Relaxed structures: Ti5Ge3N

One point defect at a time was put into Ti5Ge3N: N vacancy; O interstitial. The perfect cell has 36 atoms. Its lattice was held, and the atoms relaxed.

Ti5Ge3N (P63/mcm), relaxed in r2SCAN (our DFT code):
{"group": "P6_3/mcm", "cell": {"a": 7.496, "c": 5.238}, "sites": [["Ge", "6g", 0, 0.407, 0.75], ["N", "2b", 0, 0, 0], ["Ti", "4d", "1/3", "2/3", 0], ["Ti", "6g", 0, 0.226, 0.25]]}

Ti5Ge3N (P63/mcm), relaxed in PBEsol (our DFT code):
{"group": "P6_3/mcm", "cell": {"a": 7.448, "c": 5.194}, "sites": [["Ge", "6g", 0, 0.407, 0.75], ["N", "2b", 0, 0, 0], ["Ti", "4d", "1/3", "2/3", 0], ["Ti", "6g", 0, 0.2257, 0.25]]}

Ti5Ge3N (P63/mcm), relaxed in vdW-DF3-opt1 (Quantum ESPRESSO):
{"group": "P6_3/mcm", "cell": {"a": 7.451, "c": 5.21}, "sites": [["Ge", "6g", 0, 0.4064, 0.75], ["N", "2b", 0, 0, 0], ["Ti", "4d", "1/3", "2/3", 0], ["Ti", "6g", 0, 0.2263, 0.25]]}

A neutral N vacancy in Ti5Ge3N (P63/mcm), 36-atom cell, relaxed in r2SCAN (our DFT code):
{"group": "P-31m", "cell": {"a": 7.496, "c": 10.477}, "sites": [["Ge", "6k", 0, 0.3983, 0.8773], ["Ge", "6k", 0, 0.4071, 0.3749], ["N", "1b", 0, 0, 0.5], ["N", "2e", 0, 0, 0.2412], ["Ti", "2c", "1/3", "2/3", 0], ["Ti", "2d", "1/3", "2/3", 0.5], ["Ti", "4h", "1/3", "2/3", 0.2484], ["Ti", "6k", 0, 0.2261, 0.6251], ["Ti", "6k", 0, 0.2353, 0.1315]]}

A neutral N vacancy in Ti5Ge3N (P63/mcm), 36-atom cell, relaxed in PBEsol (our DFT code):
{"group": "P-31m", "cell": {"a": 7.448, "c": 10.387}, "sites": [["Ge", "6k", 0, 0.3984, 0.8771], ["Ge", "6k", 0, 0.4072, 0.375], ["N", "1b", 0, 0, 0.5], ["N", "2e", 0, 0, 0.241], ["Ti", "2c", "1/3", "2/3", 0], ["Ti", "2d", "1/3", "2/3", 0.5], ["Ti", "4h", "1/3", "2/3", 0.2486], ["Ti", "6k", 0, 0.2252, 0.6257], ["Ti", "6k", 0, 0.2354, 0.1307]]}

A neutral N vacancy in Ti5Ge3N (P63/mcm), 36-atom cell, relaxed in vdW-DF3-opt1 (Quantum ESPRESSO):
{"group": "P-31m", "cell": {"a": 7.451, "c": 10.42}, "sites": [["Ge", "6k", 0, 0.3977, 0.8772], ["Ge", "6k", 0, 0.4066, 0.3749], ["N", "1b", 0, 0, 0.5], ["N", "2e", 0, 0, 0.2409], ["Ti", "2c", "1/3", "2/3", 0], ["Ti", "2d", "1/3", "2/3", 0.5], ["Ti", "4h", "1/3", "2/3", 0.2485], ["Ti", "6k", 0, 0.2258, 0.6258], ["Ti", "6k", 0, 0.2356, 0.1303]]}

A neutral O interstitial in Ti5Ge3N (P63/mcm), 36-atom cell, relaxed in r2SCAN (our DFT code):
37
Lattice="7.4964 0 0 -3.7482 6.492 0 0 0 10.4767" pbc="T T T"
N -0.01 0.018 0.044
Ge -2.166 3.752 0.8
Ti -0.889 1.539 1.257
Ge 4.398 0.039 1.388
Ge 1.516 2.703 1.388
Ti 2.944 5.055 1.378
Ti -2.102 6.47 1.378
N -2.697 4.672 2.344
O -0.179 0.311 2.625
Ti 3.883 2.402 2.59
Ti -0.274 4.33 2.59
Ge 3.029 0.124 3.934
Ge 2.126 3.93 3.934
Ti 5.748 0.053 3.99
Ti 0.828 1.541 3.99
Ge -1.523 2.638 4.104
Ti -2.883 4.994 4.216
N -0.024 0.041 5.244
Ti 3.705 2.256 5.242
Ti -0.058 4.412 5.242
Ti 1.679 0.073 6.6
Ge 4.41 0.063 6.553
Ti -0.872 1.511 6.562
Ge 1.489 2.704 6.553
Ge -2.253 3.902 6.612
Ti 2.845 5.074 6.6
Ti 3.703 2.198 7.85
Ti -0.007 4.384 7.85
N -0.031 0.053 7.867
Ge 3.027 0.018 9.134
Ge -1.525 2.641 9.06
Ge 2.219 3.88 9.134
Ti -2.926 5.068 9.125
Ti 5.78 0.027 9.19
Ti 0.835 1.499 9.19
Ti 3.658 2.126 10.44
Ti 0.078 4.387 10.44

A neutral O interstitial in Ti5Ge3N (P63/mcm), 36-atom cell, relaxed in PBEsol (our DFT code):
37
Lattice="7.4477 0 0 -3.7238 6.4499 0 0 0 10.3874" pbc="T T T"
N -0.012 0.02 0.04
Ge -2.153 3.728 0.773
Ti -0.883 1.529 1.241
Ge 4.37 0.04 1.379
Ge 1.504 2.685 1.379
Ti 2.933 5.029 1.374
Ti -2.098 6.424 1.374
N -2.669 4.623 2.337
O -0.172 0.297 2.599
Ti 3.871 2.403 2.567
Ti -0.293 4.299 2.567
Ge 3.012 0.122 3.899
Ti 5.716 0.052 3.95
Ti 0.821 1.525 3.95
Ge 2.113 3.902 3.899
Ge -1.512 2.618 4.077
Ti -2.866 4.964 4.192
N -0.028 0.048 5.205
Ti 3.68 2.239 5.2
Ti -0.056 4.382 5.2
Ti 1.663 0.075 6.54
Ge 4.381 0.063 6.496
Ti -0.867 1.502 6.507
Ge 1.479 2.687 6.496
Ti 2.828 5.048 6.54
Ge -2.24 3.881 6.559
N -0.032 0.056 7.801
Ti 3.678 2.183 7.783
Ti -0.006 4.357 7.783
Ge -1.512 2.619 8.972
Ti -2.91 5.041 9.046
Ge 3.007 0.018 9.055
Ti 5.745 0.026 9.114
Ti 0.829 1.487 9.114
Ge 2.205 3.855 9.055
Ti 3.63 2.11 10.35
Ti 0.081 4.361 10.35

A neutral O interstitial in Ti5Ge3N (P63/mcm), 36-atom cell, relaxed in vdW-DF3-opt1 (Quantum ESPRESSO):
37
Lattice="7.4508 0 0 -3.7254 6.4525 0 0 0 10.4196" pbc="T T T"
N -0.01 0.018 0.042
Ge -2.152 3.728 0.773
Ti -0.884 1.531 1.244
Ge 4.376 0.04 1.382
Ge 1.503 2.683 1.382
Ti 2.929 5.028 1.381
Ti -2.094 6.43 1.381
N -2.67 4.625 2.345
O -0.174 0.301 2.609
Ti 3.87 2.402 2.574
Ti -0.29 4.302 2.574
Ge 3.008 0.123 3.913
Ge 2.115 3.909 3.913
Ti 5.713 0.051 3.961
Ti 0.824 1.531 3.961
Ge -1.511 2.617 4.084
Ti -2.866 4.963 4.208
N -0.028 0.049 5.22
Ti 3.683 2.242 5.215
Ti -0.058 4.384 5.215
Ge 4.386 0.063 6.516
Ti -0.87 1.506 6.525
Ge 1.478 2.685 6.516
Ti 1.668 0.076 6.562
Ge -2.244 3.887 6.581
Ti 2.826 5.046 6.562
N -0.032 0.056 7.825
Ti 3.68 2.184 7.807
Ti -0.006 4.358 7.807
Ge -1.51 2.615 8.999
Ge 3.005 0.017 9.084
Ti 5.744 0.025 9.143
Ti 0.832 1.49 9.143
Ge 2.208 3.859 9.084
Ti -2.908 5.038 9.075
Ti 3.631 2.11 10.382
Ti 0.083 4.364 10.382
